Relaxed surfaces of GaZn4Al5S12 (P1)

Miller indices refer to the conventional cell with roughly a = 8.2 Å, b = 8.4 Å, c = 8.4 Å, alpha = 107.8°, beta = 106.9°, gamma = 107.6°. A slab's termination, or an adsorbate's site, needn't be the most stable one. Unless it was free, the lattice is the bulk crystal's, which may come from another functional.

A (01-1) slab (10 Al, 2 Ga, 24 S and 8 Zn atoms), relaxed in r2SCAN with the first 16 atoms held:
44
Lattice="8.1926 0 0 -3.1951 8.5488 0 0 0 26.9993" pbc="T T F"
S 4.916 5.247 11.114
Al 4.189 7.381 11.122
S 4.009 1.693 11.765
S 0.139 6.551 12.213
Al 2.55 0.113 12.261
Zn -1.594 5.059 12.739
S -0.655 2.951 12.773
Zn 5.772 1.494 13.237
S 3.438 7.788 13.244
Ga 2.041 5.399 13.755
S 1.702 0.568 14.345
S 5.712 5.469 14.831
Al 5.069 7.579 14.837
S 4.907 1.996 15.315
Al 3.405 0.475 15.887
S 0.955 6.853 15.926
S 4.142 4.88 7.56
Ga -2.092 8.329 7.733
S 3.246 1.262 7.999
S -0.779 6.231 8.387
Al 2.962 3.343 8.492
Al 5.822 4.813 9.009
S 6.616 2.651 9.09
Zn 4.881 1.123 9.638
S 2.652 7.593 9.553
Zn 0.871 6.166 9.941
S 1.671 3.94 10.211
S 0.846 0.358 10.724
Al -0.023 2.532 10.676
S 0.154 3.263 16.4
Zn -0.822 5.369 16.41
Zn 6.644 1.763 16.823
S 4.279 8.114 16.914
S 3.315 4.527 17.336
Al 2.618 6.717 17.48
S 2.402 0.885 17.893
Al 1.626 3.033 18.077
Al 5.202 4.197 18.459
S -1.683 5.935 18.614
Zn 4.317 0.67 19.036
S 5.904 2.253 19.139
Zn 0.318 5.377 19.573
S 1.863 7.143 19.554
S 1.176 3.442 20.164

A (01-1) slab (10 Al, 2 Ga, 24 S and 8 Zn atoms), relaxed in r2SCAN with the first 17 atoms held:
44
Lattice="8.1926 0 0 -3.1951 8.5488 0 0 0 27.0318" pbc="T T F"
S -0.655 2.951 11.213
Zn -1.594 5.059 11.179
Zn 5.772 1.494 11.677
S 3.438 7.788 11.684
Ga 2.041 5.399 12.195
S 1.702 0.568 12.785
S 5.712 5.469 13.27
Al 5.069 7.579 13.277
S 4.907 1.996 13.755
Al 3.405 0.475 14.327
S 0.955 6.853 14.366
S 0.195 3.273 14.764
Zn -0.84 5.337 14.914
Zn 6.649 1.804 15.253
S 4.267 8.133 15.32
S 3.413 4.583 15.913
Al 2.596 6.741 15.95
S -0.797 6.363 6.871
S 6.691 2.672 7.562
Al 6.324 4.861 7.884
S 2.658 7.591 7.981
Zn 0.916 5.976 8.346
Zn 5.263 1.146 8.51
S 1.823 3.937 8.695
S 0.899 0.361 9.131
Al 0.198 2.6 9.156
Al 4.243 7.393 9.528
S 4.904 5.233 9.575
S 3.981 1.739 10.246
Al 2.561 0.078 10.672
S 0.156 6.548 10.68
Al 1.729 3.094 16.323
S 2.505 0.962 16.366
S -1.636 5.932 17.102
S 5.919 2.241 17.45
Al 5.045 4.29 17.598
Zn 0.385 5.59 18.045
S 1.969 7.184 18.047
Zn 4.261 0.775 18.051
Ga -2.526 8.489 18.182
S 0.902 3.402 18.458
Al 2.85 3.019 19.527
S 4.278 4.624 19.667
S 2.987 0.924 19.964

A (001) slab (10 Al, 2 Ga, 24 S and 8 Zn atoms), relaxed in r2SCAN with the first 18 atoms held:
44
Lattice="8.1926 0 0 2.5487 8.0063 0 0 0 28.4871" pbc="T T F"
Al 2.52 2.65 11.445
S 4.916 6.263 11.446
S 1.719 4.675 12.061
Zn 6.598 7.54 12.468
S 6.599 3.187 12.64
Ga 7.685 0.576 12.719
S 3.163 1.524 13.231
Al 8.24 4.47 13.575
Zn 4.804 2.847 14.215
S 7.538 6.45 14.272
S 4.009 4.928 14.803
S 9.057 3.294 15.384
Zn 5.772 6.07 15.754
S 5.839 1.624 15.885
S 2.358 0.091 16.431
Al 2.55 4.509 16.405
Al 7.385 2.865 16.886
S 9.894 6.517 17.126
S 6.36 1.558 7.471
Zn 9.84 7.68 7.863
S 5.78 7.905 7.957
S 2.705 5.999 8.613
Zn 7.81 2.51 9.004
Al 4.755 1.011 9.083
S 7.306 4.66 9.161
Al 4.376 7.311 9.542
S 4.119 3.079 9.845
Zn 9.071 5.759 10.228
S 0.953 1.325 10.358
Al 5.826 4.304 10.842
S 8.318 7.915 10.773
Zn 4.085 1.285 17.429
S 6.633 4.885 17.574
S 3.285 3.358 18.141
Al 3.403 7.741 18.073
S 8.148 1.734 18.649
Al 8.263 6.038 18.749
S 5.026 0.157 19.26
Zn 1.53 3.098 19.881
S 4.132 6.761 19.952
Ga 5.133 4.085 20.094
Al 3.105 0.281 20.382
S 8.729 4.993 20.56
S 2.801 2.072 21.482

A (110) slab (15 Al, 3 Ga, 36 S and 12 Zn atoms), relaxed in r2SCAN with the first 24 atoms held:
66
Lattice="8.3973 0 0 -0.1743 13.3957 0 0 0 26.351" pbc="T T F"
Zn 5.774 10.396 10.932
S 3.318 5.207 11.195
S 2.576 1.603 11.469
Al 4.236 3.17 11.695
S 1.519 11.472 11.677
Al 3.198 12.891 11.931
S 0.666 7.754 12.135
Ga 5.361 6.852 12.213
Zn 2.32 9.388 12.252
S -0.014 4.167 12.387
S 7.639 0.659 12.584
Al 1.592 5.785 12.581
Al 0.877 2.1 12.932
S 6.606 10.304 13.083
Zn -0.155 11.969 13.184
S 5.124 3.339 13.708
S 4.124 12.975 14.03
Zn 6.041 1.245 14.136
S 3.274 9.418 14.417
Al 4.982 10.903 14.462
S 2.466 5.896 14.656
S 1.69 2.177 15.031
Zn 3.385 3.795 15.156
S 0.754 12.002 15.419
S 5.856 11.821 6.873
S 4.914 8.183 7.262
S 4.079 4.638 7.447
S 3.309 0.866 7.559
Al 6.21 9.957 7.815
S 2.457 10.841 7.953
Al 4.11 12.408 8.205
Zn 4.478 2.527 8.346
Al 5.286 6.212 8.28
S 1.588 7.279 8.29
S 0.642 3.54 8.649
Al 3.094 8.864 8.691
Zn 2.217 5.105 8.913
Ga 0.653 12.467 9.068
S 7.572 9.881 9.499
S 6.716 6.158 9.93
Zn 0.089 7.78 9.924
S 5.827 2.598 10.204
Al 7.63 4.003 10.201
S 4.835 12.464 10.391
S 4.062 8.757 10.745
S -0.021 8.431 15.682
S 7.602 4.794 15.916
Al 1.652 10.023 15.888
Al 0.76 6.349 16.11
S 6.661 1.136 16.371
Zn -0.015 2.645 16.534
S 5.795 10.961 16.622
S 5.082 7.48 16.778
Al 7.443 12.569 16.827
Zn 5.715 5.365 16.932
Al 6.722 8.945 17.275
S 4.303 3.659 17.352
Zn 3.188 7.95 17.847
S 2.514 10.08 17.971
Ga 2.335 0.395 18.131
Al 2.341 4.201 18.139
S 1.635 6.311 18.246
S 0.955 2.665 18.687
Zn 0.42 10.466 18.934
S -0.073 12.661 18.872
S 7.372 8.86 19.333

A (10-1) slab (10 Al, 2 Ga, 24 S and 8 Zn atoms), relaxed in r2SCAN with the first 15 atoms held:
44
Lattice="8.4022 0 0 -3.3551 8.4873 0 0 0 27.2564" pbc="T T F"
Ga 2.167 5.613 11.518
S 1.76 0.946 12.041
S 5.988 5.717 12.61
Zn 5.166 7.935 12.657
S 5.053 2.28 12.979
Zn 3.43 0.774 13.623
S 0.948 7.012 13.634
S 0.15 3.504 13.992
Al -0.727 5.525 14.107
Zn 6.794 2.059 14.471
S 4.29 8.414 14.76
S 3.506 4.907 15.12
Al 2.64 6.988 15.174
Zn 1.778 3.401 15.625
S 2.532 1.222 15.732
S 6.698 2.579 6.847
S 2.573 7.469 7.289
Al 5.521 1.058 7.758
S 1.649 3.85 7.776
Zn 1.2 5.92 8.214
Al -0.027 2.582 8.315
S 0.909 0.459 8.42
Zn 4.336 7.359 8.932
S 4.772 5.194 9.23
S 4.214 1.659 9.488
Al 2.459 0.257 10.028
S -0.102 6.592 10.009
Al -1.856 5.147 10.443
S -0.863 3.064 10.477
Al 5.903 1.583 11.057
S 3.395 7.996 11.107
S -1.538 6.079 16.257
S 5.906 2.535 16.682
Al 5.106 4.627 16.667
Ga 0.589 0.175 17.164
S 1.772 7.498 17.227
Al 4.206 1.141 17.295
S 0.872 3.803 17.746
Al 0.219 5.924 17.854
S 4.187 5.311 18.647
Zn 2.801 3.435 18.843
S 3.485 1.428 19.332
Zn 6.105 5.595 19.574
S -0.38 6.376 19.938
